Relaxed structures: Pm-3m SrZrO3(100) on I41/amd HfSiO4(110)

5 cells of SrZrO3(100) on 3 of HfSiO4(110), with [011] along [001]; the film is strained by +1.8% and −5.0% in the plane and +1.0% along its normal. The learned potential PET-MAD placed the film on the substrate, for up to three pairs of terminations. DFT then relaxed up to 6 Å on each side of the interface, with the rest of the substrate held and the rest of the film rigid, and the same atoms of each slab alone.

The interface (24 Hf, 171 O, 24 Si, 25 Sr and 25 Zr atoms), relaxed in r2SCAN+rVV10:
269
Lattice="3.2248 5.0152 0 -13.312 5.0152 0 0 0 51.84" pbc="T T F"
O -1.344 1.078 6.54
O -6.438 3.926 6.524
O -0.925 3.926 6.524
O -9.144 6.093 6.54
O -3.632 6.093 6.54
O -8.725 8.941 6.524
Si -1.143 2.507 7.321
Si -8.943 7.522 7.321
Si -3.43 7.522 7.321
Hf -10.558 5.014 7.582
Hf -5.045 5.014 7.582
Hf 0.467 5.013 7.582
O -2.492 2.213 8.273
O -5.32 2.814 8.291
O 0.192 2.814 8.291
O -10.292 7.228 8.273
O -4.78 7.228 8.273
O -7.608 7.83 8.291
O -9.127 4.593 8.978
O -3.614 4.593 8.978
O 1.898 4.593 8.978
O -11.995 5.442 8.967
O -6.482 5.442 8.967
O -0.97 5.442 8.967
Si -0.001 0.001 9.822
Hf -3.9 2.509 9.789
Hf 1.612 2.509 9.789
Si -7.801 5.016 9.822
Si -2.289 5.016 9.822
Hf -6.188 7.524 9.789
O -0.131 1.362 10.679
O -7.664 3.653 10.674
O -2.152 3.653 10.674
O -7.931 6.377 10.679
O -2.419 6.377 10.679
O -9.952 8.668 10.674
O -2.892 1.363 11.267
O -4.907 3.651 11.27
O 0.606 3.651 11.27
O -10.692 6.379 11.267
O -5.179 6.379 11.267
O -7.194 8.666 11.27
Hf -6.656 2.508 12.132
Hf -1.144 2.508 12.132
Si -10.556 5.015 12.132
Si -5.044 5.015 12.132
Si 0.469 5.015 12.132
Hf -8.944 7.523 12.132
O -11.86 4.574 12.989
O -6.348 4.574 12.989
O -0.835 4.574 12.989
O -9.252 5.457 12.989
O -3.74 5.457 12.989
O 1.773 5.457 12.989
O -5.204 2.066 13.592
O 0.308 2.066 13.592
O -2.596 2.949 13.592
O -7.491 7.081 13.592
O -10.396 7.965 13.592
O -4.883 7.965 13.592
Hf 0 0 14.45
Si -3.9 2.508 14.45
Si 1.612 2.508 14.45
Hf -7.8 5.015 14.45
Hf -2.288 5.015 14.45
Si -6.187 7.523 14.45
O -9.551 3.877 15.308
O -4.039 3.877 15.308
O 1.473 3.877 15.308
O -11.56 6.153 15.308
O -6.048 6.153 15.308
O -0.536 6.153 15.308
O -1.004 1.138 15.91
O -6.795 3.877 15.91
O -1.283 3.877 15.91
O -8.804 6.153 15.91
O -3.292 6.153 15.91
O -9.083 8.893 15.91
Si -6.656 2.508 16.768
Si -1.144 2.508 16.768
Hf -10.556 5.015 16.768
Hf -5.044 5.015 16.768
Hf 0.469 5.015 16.768
Si -8.944 7.523 16.768
O -2.448 2.066 17.626
O -5.352 2.949 17.626
O 0.16 2.949 17.626
O -10.248 7.081 17.626
O -4.735 7.081 17.626
O -7.639 7.965 17.626
O -9.104 4.574 18.228
O -3.591 4.574 18.228
O 1.921 4.574 18.228
O -12.008 5.457 18.228
O -6.496 5.457 18.228
O -0.983 5.457 18.228
Si 0 0 19.086
Hf -3.9 2.508 19.086
Hf 1.612 2.508 19.086
Si -7.8 5.015 19.086
Si -2.288 5.015 19.086
Hf -6.187 7.523 19.086
O -7.664 3.647 19.936
O -7.934 6.381 19.935
O -2.426 6.395 19.918
O -9.945 8.648 19.91
O -0.146 1.359 19.976
O -2.143 3.658 19.975
O -4.91 3.668 20.516
O -10.683 6.354 20.503
O -2.903 1.372 20.616
O 0.613 3.653 20.611
O -5.211 6.392 20.57
O -7.16 8.647 20.568
Si -10.56 5.013 21.404
Si -5.042 5.014 21.412
Hf -8.938 7.529 21.371
Hf -3.435 7.514 21.377
Hf -1.146 2.512 21.46
Si 0.471 5.019 21.48
O -11.896 4.578 22.208
O -3.706 5.452 22.219
O -6.351 4.56 22.264
O -9.258 5.463 22.264
O -0.827 4.56 22.362
O 1.763 5.487 22.364
O -10.402 7.935 22.712
O -5.217 2.111 22.765
O -7.548 7.053 22.908
O -4.828 7.962 22.919
O 0.286 2.164 23.006
O -2.577 2.886 23.026
Hf -7.812 5.002 23.699
Si -11.546 7.391 23.715
Si -6.19 7.499 23.701
Hf 0.038 0.099 23.769
Si -4.053 2.666 23.752
Hf -2.311 4.939 23.77
O -9.65 3.889 24.444
O -11.452 5.956 24.417
O -4.148 4.105 24.454
O -5.978 6.1 24.463
O 1.993 3.636 24.738
O -1 6.395 24.743
O -0.595 0.898 25.578
O -1.719 4.232 25.662
O -7.817 4.982 25.781
Zr -9.866 4.405 26.49
Zr -5.706 5.443 26.485
Zr -1.137 2.505 26.596
Zr -1.749 6.441 26.733
Zr -10.608 8.389 26.721
O -8.614 9.034 26.672
O -3.796 5.893 26.832
O -6.178 7.462 26.882
O -5.52 3.329 26.955
O -10.152 6.512 26.978
O 0.718 3.247 27.135
O -3.047 1.945 27.162
Sr -8.103 6.964 28.524
Sr -7.455 2.942 28.578
O -9.5 4.501 28.59
O -6.166 5.361 28.557
O -1.004 2.102 28.664
Sr -3.587 3.935 28.695
O -1.788 5.785 28.651
Sr -12.068 5.924 28.655
O -10.441 8.911 28.678
Sr 0.6 5.059 28.886
O -5.506 3.305 30.366
O -9.601 6.562 30.631
O -6.462 7.343 30.65
O -3.137 2.216 30.654
Zr -1.062 2.38 30.726
O 1.028 2.478 30.693
Zr -9.715 4.449 30.685
Zr -5.892 5.367 30.665
O -3.837 5.749 30.678
Zr -1.828 6.369 30.703
Zr -10.429 8.451 30.74
O -8.541 9.398 30.726
O -1.058 4.445 30.867
O 2.082 5.321 30.944
O -7.714 4.522 30.96
O -1.106 2.386 32.789
Sr -7.398 2.887 32.789
Sr -3.446 3.89 32.789
O -9.738 4.392 32.789
Sr 0.506 4.893 32.789
O -5.786 5.395 32.789
Sr -12.078 5.896 32.789
O -1.834 6.398 32.789
Sr -8.126 6.899 32.789
O -10.466 8.404 32.789
O -0.742 0.38 34.88
O -3.082 1.884 34.88
Zr -1.106 2.386 34.88
O 0.87 2.887 34.88
O -5.422 3.389 34.88
Zr -9.738 4.392 34.88
O -1.47 4.392 34.88
O -7.762 4.893 34.88
Zr -5.786 5.395 34.88
O -3.81 5.896 34.88
O -10.102 6.398 34.88
Zr -1.834 6.398 34.88
O -6.15 7.401 34.88
Zr -10.466 8.404 34.88
O -8.49 8.905 34.88
O -1.106 2.386 36.972
Sr -7.398 2.887 36.972
Sr -3.446 3.89 36.972
O -9.738 4.392 36.972
Sr 0.506 4.893 36.972
O -5.786 5.395 36.972
Sr -12.078 5.896 36.972
O -1.834 6.398 36.972
Sr -8.126 6.899 36.972
O -10.466 8.404 36.972
O -0.742 0.38 39.063
O -3.082 1.884 39.063
Zr -1.106 2.386 39.063
O 0.87 2.887 39.063
O -5.422 3.389 39.063
Zr -9.738 4.392 39.063
O -1.47 4.392 39.063
O -7.762 4.893 39.063
Zr -5.786 5.395 39.063
O -3.81 5.896 39.063
O -10.102 6.398 39.063
Zr -1.834 6.398 39.063
O -6.15 7.401 39.063
Zr -10.466 8.404 39.063
O -8.49 8.905 39.063
O -1.153 2.289 41.139
Sr -7.307 3.049 41.094
Sr -3.355 4.052 41.094
O -9.786 4.295 41.139
Sr 0.597 5.055 41.094
O -5.833 5.298 41.139
Sr -11.987 6.058 41.094
O -1.881 6.301 41.139
Sr -8.035 7.061 41.094
O -10.513 8.307 41.139
O -0.817 0.327 43.217
O -3.084 1.763 43.207
O 0.868 2.766 43.207
O -5.497 3.336 43.217
O -1.545 4.339 43.217
O -7.764 4.772 43.207
O -3.811 5.775 43.207
O -10.177 6.345 43.217
O -6.224 7.348 43.217
O -8.491 8.785 43.207
Zr -1.102 2.389 43.266
Zr -9.735 4.396 43.266
Zr -5.782 5.399 43.266
Zr -1.83 6.402 43.266
Zr -10.462 8.408 43.266
Sr -7.276 3.09 45.092
Sr -3.324 4.093 45.092
Sr 0.628 5.096 45.092
Sr -11.956 6.099 45.092
Sr -8.004 7.102 45.092
O -1.204 2.204 45.321
O -9.836 4.21 45.321
O -5.884 5.213 45.321
O -1.932 6.216 45.321
O -10.564 8.222 45.321

The strained slab of Pm-3m SrZrO3(100) alone (75 O, 25 Sr and 25 Zr atoms), relaxed in r2SCAN+rVV10:
125
Lattice="3.2248 5.0152 0 -13.312 5.0152 0 0 0 33.6" pbc="T T F"
O -1.396 4.387 7.174
O -8.497 8.911 7.154
Zr -9.843 4.365 7.734
Zr -1.78 6.292 7.742
Zr -1.061 2.489 7.819
O -5.467 3.291 7.799
O -7.811 4.818 7.84
Zr -5.804 5.332 7.752
O -3.806 5.796 7.808
O -6.176 7.346 7.803
Zr -10.36 8.443 7.806
O -10.108 6.394 7.899
O -0.649 0.467 8.035
O -3.048 1.897 7.964
O 0.945 2.983 8.045
Sr -4.214 7.81 9.505
Sr -3.497 3.901 9.661
O -10.041 4.249 9.722
Sr 0.601 4.946 9.722
O -5.77 5.379 9.735
O -1.838 6.077 9.729
Sr -8.1 6.765 9.652
O -9.97 8.457 9.74
O -1.184 2.85 9.762
Sr -12.077 5.931 9.753
O -0.706 0.434 11.486
O -7.687 4.442 11.743
O -3.039 1.521 11.84
Zr -1.148 2.416 11.814
O 0.897 2.964 11.752
O -4.984 3.475 11.777
Zr -9.75 4.33 11.819
Zr -5.791 5.379 11.823
O -3.941 6.372 11.805
Zr -1.863 6.388 11.824
O -9.794 6.454 11.754
O -6.66 7.259 11.829
Zr -10.368 8.444 11.809
O -1.889 4.32 12.011
O -8.536 9.302 12.095
O -1.101 2.386 13.89
Sr -7.393 2.888 13.89
Sr -3.441 3.891 13.89
O -9.733 4.392 13.89
Sr 0.512 4.894 13.89
O -5.781 5.395 13.89
Sr -12.073 5.897 13.89
O -1.828 6.398 13.89
Sr -8.12 6.9 13.89
O -10.46 8.404 13.89
O -0.737 0.38 15.982
O -3.077 1.885 15.982
Zr -1.101 2.386 15.982
O 0.875 2.888 15.982
O -5.417 3.389 15.982
Zr -9.733 4.392 15.982
O -1.464 4.392 15.982
O -7.757 4.894 15.982
Zr -5.781 5.395 15.982
O -3.804 5.897 15.982
O -10.097 6.398 15.982
Zr -1.828 6.398 15.982
O -6.144 7.401 15.982
Zr -10.46 8.404 15.982
O -8.484 8.906 15.982
O -1.101 2.386 18.073
Sr -7.393 2.888 18.073
Sr -3.441 3.891 18.073
O -9.733 4.392 18.073
Sr 0.512 4.894 18.073
O -5.781 5.395 18.073
Sr -12.073 5.897 18.073
O -1.828 6.398 18.073
Sr -8.12 6.9 18.073
O -10.46 8.404 18.073
O -0.737 0.38 20.164
O -3.077 1.885 20.164
Zr -1.101 2.386 20.164
O 0.875 2.888 20.164
O -5.417 3.389 20.164
Zr -9.733 4.392 20.164
O -1.464 4.392 20.164
O -7.757 4.894 20.164
Zr -5.781 5.395 20.164
O -3.804 5.897 20.164
O -10.097 6.398 20.164
Zr -1.828 6.398 20.164
O -6.144 7.401 20.164
Zr -10.46 8.404 20.164
O -8.484 8.906 20.164
O -1.148 2.29 22.24
Sr -7.302 3.05 22.195
Sr -3.35 4.053 22.195
O -9.78 4.296 22.24
Sr 0.603 5.056 22.195
O -5.828 5.299 22.24
Sr -11.982 6.059 22.195
O -1.876 6.302 22.24
Sr -8.03 7.062 22.195
O -10.508 8.308 22.24
O -0.812 0.328 24.318
O -3.079 1.764 24.308
O 0.874 2.767 24.308
O -5.492 3.337 24.318
O -1.539 4.34 24.318
O -7.758 4.773 24.308
O -3.806 5.776 24.308
O -10.171 6.346 24.318
O -6.219 7.349 24.318
O -8.486 8.785 24.308
Zr -1.097 2.39 24.367
Zr -9.729 4.396 24.367
Zr -5.777 5.399 24.367
Zr -1.825 6.402 24.367
Zr -10.457 8.408 24.367
Sr -7.271 3.091 26.193
Sr -3.319 4.094 26.193
Sr 0.633 5.097 26.193
Sr -11.951 6.1 26.193
Sr -7.999 7.103 26.193
O -1.199 2.204 26.422
O -9.831 4.21 26.422
O -5.879 5.213 26.422
O -1.927 6.216 26.422
O -10.559 8.222 26.422

The interface (24 Hf, 171 O, 24 Si, 25 Sr and 25 Zr atoms), relaxed in r2SCAN+rVV10:
269
Lattice="3.2248 5.0152 0 -13.312 5.0152 0 0 0 53.76" pbc="T T F"
O -1.344 1.078 7.468
O -6.438 3.926 7.452
O -0.925 3.926 7.452
O -9.144 6.093 7.468
O -3.632 6.093 7.468
O -8.725 8.941 7.452
Si -1.143 2.507 8.249
Si -8.943 7.522 8.249
Si -3.43 7.522 8.249
Hf -10.558 5.014 8.51
Hf -5.045 5.014 8.51
Hf 0.467 5.013 8.51
O -2.492 2.213 9.201
O -5.32 2.814 9.219
O 0.192 2.814 9.219
O -10.292 7.228 9.201
O -4.78 7.228 9.201
O -7.608 7.83 9.219
O -9.127 4.593 9.906
O -3.614 4.593 9.906
O 1.898 4.593 9.906
O -11.995 5.442 9.895
O -6.482 5.442 9.895
O -0.97 5.442 9.895
Si -0.001 0.001 10.75
Hf -3.9 2.509 10.717
Hf 1.612 2.509 10.717
Si -7.801 5.016 10.75
Si -2.289 5.016 10.75
Hf -6.188 7.524 10.717
O -0.131 1.362 11.606
O -7.664 3.653 11.601
O -2.152 3.653 11.601
O -7.931 6.377 11.606
O -2.419 6.377 11.606
O -9.952 8.668 11.601
O -2.892 1.363 12.194
O -4.907 3.651 12.197
O 0.606 3.651 12.197
O -10.692 6.379 12.194
O -5.179 6.379 12.194
O -7.194 8.666 12.197
Hf -6.656 2.508 13.059
Hf -1.144 2.508 13.059
Si -10.556 5.015 13.059
Si -5.044 5.015 13.059
Si 0.469 5.015 13.059
Hf -8.944 7.523 13.059
O -11.86 4.574 13.917
O -6.348 4.574 13.917
O -0.835 4.574 13.917
O -9.252 5.457 13.917
O -3.74 5.457 13.917
O 1.773 5.457 13.917
O -5.204 2.066 14.52
O 0.308 2.066 14.52
O -2.596 2.949 14.52
O -7.491 7.081 14.52
O -10.396 7.965 14.52
O -4.883 7.965 14.52
Hf 0 0 15.378
Si -3.9 2.508 15.378
Si 1.612 2.508 15.378
Hf -7.8 5.015 15.378
Hf -2.288 5.015 15.378
Si -6.187 7.523 15.378
O -9.551 3.877 16.236
O -4.039 3.877 16.236
O 1.473 3.877 16.236
O -11.56 6.153 16.236
O -6.048 6.153 16.236
O -0.536 6.153 16.236
O -1.004 1.138 16.838
O -6.795 3.877 16.838
O -1.283 3.877 16.838
O -8.804 6.153 16.838
O -3.292 6.153 16.838
O -9.083 8.893 16.838
Si -6.656 2.508 17.696
Si -1.144 2.508 17.696
Hf -10.556 5.015 17.696
Hf -5.044 5.015 17.696
Hf 0.469 5.015 17.696
Si -8.944 7.523 17.696
O -2.448 2.066 18.554
O -5.352 2.949 18.554
O 0.16 2.949 18.554
O -10.248 7.081 18.554
O -4.735 7.081 18.554
O -7.639 7.965 18.554
O -9.104 4.574 19.156
O -3.591 4.574 19.156
O 1.921 4.574 19.156
O -12.008 5.457 19.156
O -6.496 5.457 19.156
O -0.983 5.457 19.156
Si 0 0 20.014
Hf -3.9 2.508 20.014
Hf 1.612 2.508 20.014
Si -7.8 5.015 20.014
Si -2.288 5.015 20.014
Hf -6.187 7.523 20.014
O -0.147 1.387 20.833
O -7.653 3.659 20.888
O -2.168 3.658 20.903
O -7.947 6.389 20.855
O -2.44 6.392 20.869
O -9.95 8.673 20.885
O -2.928 1.367 21.494
O 0.599 3.645 21.461
O -4.938 3.678 21.469
O -10.721 6.382 21.505
O -5.223 6.408 21.521
O -7.177 8.668 21.466
Hf -1.115 2.442 22.33
Hf -6.657 2.547 22.334
Si -5.086 5.028 22.345
Si 0.528 5.007 22.33
Si -10.516 5.008 22.352
Hf -8.955 7.505 22.357
O 1.876 5.446 23.095
O -3.716 5.463 23.127
O -11.782 4.535 23.245
O -0.813 4.569 23.192
O -9.204 5.456 23.174
O -6.293 4.548 23.309
O -7.491 7.031 23.741
O -5.179 2.1 23.808
O 0.296 2.154 23.797
O -10.322 7.938 23.903
O -4.799 7.91 23.888
O -2.513 2.79 23.957
Hf -2.307 4.998 24.432
Si -6.238 7.564 24.622
Si 1.545 2.729 24.689
Si -3.906 2.466 24.8
Hf -13.079 4.952 24.772
Hf -7.804 4.968 24.781
O -9.681 3.983 25.324
O 1.461 4.224 25.317
O -3.849 3.958 25.514
O -6.197 6.313 25.648
O -0.958 6.092 25.698
O -11.726 6.459 25.676
O -9.599 9.297 26.611
O -7.6 4.501 26.718
Sr -5.346 4.261 27.487
Sr 1.647 5.579 27.479
Sr -10.532 7.22 27.642
Sr -6.121 8.004 27.59
O -2.908 2.664 27.841
O -3.87 6.284 27.753
O 0.41 3.448 27.854
Sr -1.753 4.843 27.9
O -10.001 5.051 28.901
O -8.347 7.5 29.216
O 2.646 4.306 29.561
O -6.063 5.691 29.564
Zr -11.892 4.508 29.694
Zr -8.059 5.464 29.686
Zr -3.971 6.574 29.689
O -5.373 2.502 29.771
Zr -3.29 2.509 29.767
Zr 0.571 3.392 29.802
O -0.056 5.433 29.791
O -8.11 3.418 29.887
O -3.309 4.618 30.013
O -11.886 6.549 30.008
O -1.263 2.725 30.272
O -8.169 5.665 31.697
O -8.562 9.267 31.703
Sr -1.111 0.876 31.842
Sr -5.437 4.091 31.751
O -4.203 6.456 31.845
O -3.462 2.356 31.886
O 0.919 3.668 31.882
Sr -1.636 5.045 31.866
Sr -6.293 7.918 31.933
Sr -10.346 7.105 31.954
Zr -3.3 2.48 33.906
O -1.324 2.982 33.906
O -7.616 3.483 33.906
Zr 0.652 3.483 33.906
O -3.664 4.486 33.906
O -9.956 4.988 33.906
Zr -7.98 5.489 33.906
O 0.288 5.489 33.906
O -6.004 5.991 33.906
O -12.296 6.492 33.906
Zr -4.028 6.492 33.906
O -2.052 6.994 33.906
O -8.344 7.495 33.906
O -10.684 9 33.906
Zr -8.708 9.501 33.906
Sr -0.96 0.976 35.998
O -3.3 2.48 35.998
O 0.652 3.483 35.998
Sr -5.64 3.985 35.998
Sr -1.688 4.988 35.998
O -7.98 5.489 35.998
O -4.028 6.492 35.998
Sr -10.32 6.994 35.998
Sr -6.368 7.997 35.998
O -8.708 9.501 35.998
Zr -3.3 2.48 38.089
O -1.324 2.982 38.089
O -7.616 3.483 38.089
Zr 0.652 3.483 38.089
O -3.664 4.486 38.089
O -9.956 4.988 38.089
Zr -7.98 5.489 38.089
O 0.288 5.489 38.089
O -6.004 5.991 38.089
O -12.296 6.492 38.089
Zr -4.028 6.492 38.089
O -2.052 6.994 38.089
O -8.344 7.495 38.089
O -10.684 9 38.089
Zr -8.708 9.501 38.089
Sr -0.96 0.976 40.18
O -3.3 2.48 40.18
O 0.652 3.483 40.18
Sr -5.64 3.985 40.18
Sr -1.688 4.988 40.18
O -7.98 5.489 40.18
O -4.028 6.492 40.18
Sr -10.32 6.994 40.18
Sr -6.368 7.997 40.18
O -8.708 9.501 40.18
Zr -3.299 2.479 42.248
O -7.6 3.484 42.248
Zr 0.653 3.482 42.248
O -3.647 4.487 42.248
Zr -7.979 5.488 42.248
O 0.305 5.49 42.248
O -12.28 6.493 42.248
Zr -4.027 6.491 42.248
O -8.327 7.497 42.248
Zr -8.707 9.501 42.248
O -1.318 2.972 42.252
O -9.95 4.979 42.252
O -5.998 5.982 42.252
O -2.046 6.984 42.252
O -10.678 8.991 42.252
Sr -0.967 0.969 44.449
O -3.295 2.479 44.351
O 0.657 3.482 44.351
Sr -5.647 3.978 44.449
Sr -1.695 4.981 44.449
O -7.975 5.489 44.351
O -4.023 6.492 44.351
Sr -10.327 6.987 44.449
Sr -6.374 7.99 44.449
O -8.703 9.501 44.351
Zr -3.302 2.475 46.326
O -1.322 2.974 46.324
O -7.609 3.479 46.304
Zr 0.65 3.478 46.326
O -3.657 4.482 46.304
O -9.954 4.98 46.324
Zr -7.982 5.484 46.326
O 0.296 5.485 46.304
O -6.002 5.983 46.324
O -12.289 6.489 46.304
Zr -4.03 6.488 46.326
O -2.05 6.986 46.324
O -8.337 7.492 46.304
O -10.682 8.992 46.324
Zr -8.71 9.497 46.326

The strained slab of Pm-3m SrZrO3(100) alone (75 O, 25 Sr and 25 Zr atoms), relaxed in r2SCAN+rVV10:
125
Lattice="3.2248 5.0152 0 -13.312 5.0152 0 0 0 32" pbc="T T F"
O -3.784 2.397 6.665
O 1.171 3.555 6.684
O -8.066 5.253 6.679
O -3.971 6.755 6.729
O -8.825 9.403 6.714
Sr -5.793 3.833 6.822
Sr -10.099 7.205 6.85
Sr -6.244 8.194 6.841
Sr -0.939 0.779 6.901
Sr -1.68 5.212 6.916
O -1.314 3 8.08
Zr -3.276 2.569 8.64
Zr 0.649 3.407 8.653
O -10.061 5.532 8.74
Zr -7.962 5.505 8.727
O -5.894 5.459 8.714
O 0.306 5.499 8.691
O -7.843 7.588 8.678
Zr -11.877 4.507 8.761
O -3.212 4.649 8.801
Zr -4.076 6.518 8.769
O 0.541 1.333 8.886
O -5.362 2.363 8.949
O -8.132 3.403 8.918
O -10.582 8.618 8.962
O -3.11 2.528 10.785
O 0.502 3.512 10.796
O -7.944 5.59 10.827
Sr -1.002 0.925 10.891
Sr -5.604 4.051 10.878
O -11.802 4.457 10.851
Sr -1.706 4.975 10.902
O -4.14 6.411 10.857
Sr -10.337 6.955 10.893
Sr -6.407 7.947 10.947
Zr -3.299 2.483 12.914
O -1.322 2.984 12.914
O -7.615 3.486 12.914
Zr 0.654 3.486 12.914
O -3.662 4.489 12.914
O -9.955 4.99 12.914
Zr -7.978 5.492 12.914
O 0.29 5.492 12.914
O -6.002 5.993 12.914
O -12.294 6.495 12.914
Zr -4.026 6.495 12.914
O -2.05 6.996 12.914
O -8.342 7.498 12.914
O -10.682 9.002 12.914
Zr -8.706 9.504 12.914
Sr -0.959 0.978 15.005
O -3.299 2.483 15.005
O 0.654 3.486 15.005
Sr -5.638 3.987 15.005
Sr -1.686 4.99 15.005
O -7.978 5.492 15.005
O -4.026 6.495 15.005
Sr -10.318 6.996 15.005
Sr -6.366 7.999 15.005
O -8.706 9.504 15.005
Zr -3.299 2.483 17.096
O -1.322 2.984 17.096
O -7.615 3.486 17.096
Zr 0.654 3.486 17.096
O -3.662 4.489 17.096
O -9.955 4.99 17.096
Zr -7.978 5.492 17.096
O 0.29 5.492 17.096
O -6.002 5.993 17.096
O -12.294 6.495 17.096
Zr -4.026 6.495 17.096
O -2.05 6.996 17.096
O -8.342 7.498 17.096
O -10.682 9.002 17.096
Zr -8.706 9.504 17.096
Sr -0.959 0.978 19.188
O -3.299 2.483 19.188
O 0.654 3.486 19.188
Sr -5.638 3.987 19.188
Sr -1.686 4.99 19.188
O -7.978 5.492 19.188
O -4.026 6.495 19.188
Sr -10.318 6.996 19.188
Sr -6.366 7.999 19.188
O -8.706 9.504 19.188
Zr -3.297 2.482 21.256
O -1.316 2.975 21.259
O -7.598 3.487 21.256
Zr 0.655 3.485 21.256
O -3.646 4.49 21.256
O -9.949 4.981 21.259
Zr -7.977 5.491 21.256
O 0.307 5.493 21.256
O -5.996 5.984 21.259
O -12.278 6.496 21.256
Zr -4.025 6.494 21.256
O -2.044 6.987 21.259
O -8.326 7.499 21.256
O -10.676 8.993 21.259
Zr -8.705 9.503 21.256
O -3.293 2.482 23.358
O 0.659 3.485 23.358
O -7.973 5.491 23.358
O -4.021 6.494 23.358
O -8.701 9.503 23.358
Sr -0.965 0.971 23.456
Sr -5.645 3.98 23.456
Sr -1.693 4.984 23.456
Sr -10.325 6.99 23.456
Sr -6.373 7.993 23.456
Zr -3.3 2.478 25.333
O -1.32 2.977 25.332
O -7.607 3.482 25.311
Zr 0.652 3.481 25.333
O -3.655 4.485 25.311
O -9.953 4.983 25.332
Zr -7.98 5.487 25.333
O 0.297 5.488 25.311
O -6 5.986 25.332
O -12.287 6.491 25.311
Zr -4.028 6.49 25.333
O -2.048 6.989 25.332
O -8.335 7.494 25.311
O -10.68 8.995 25.332
Zr -8.708 9.499 25.333
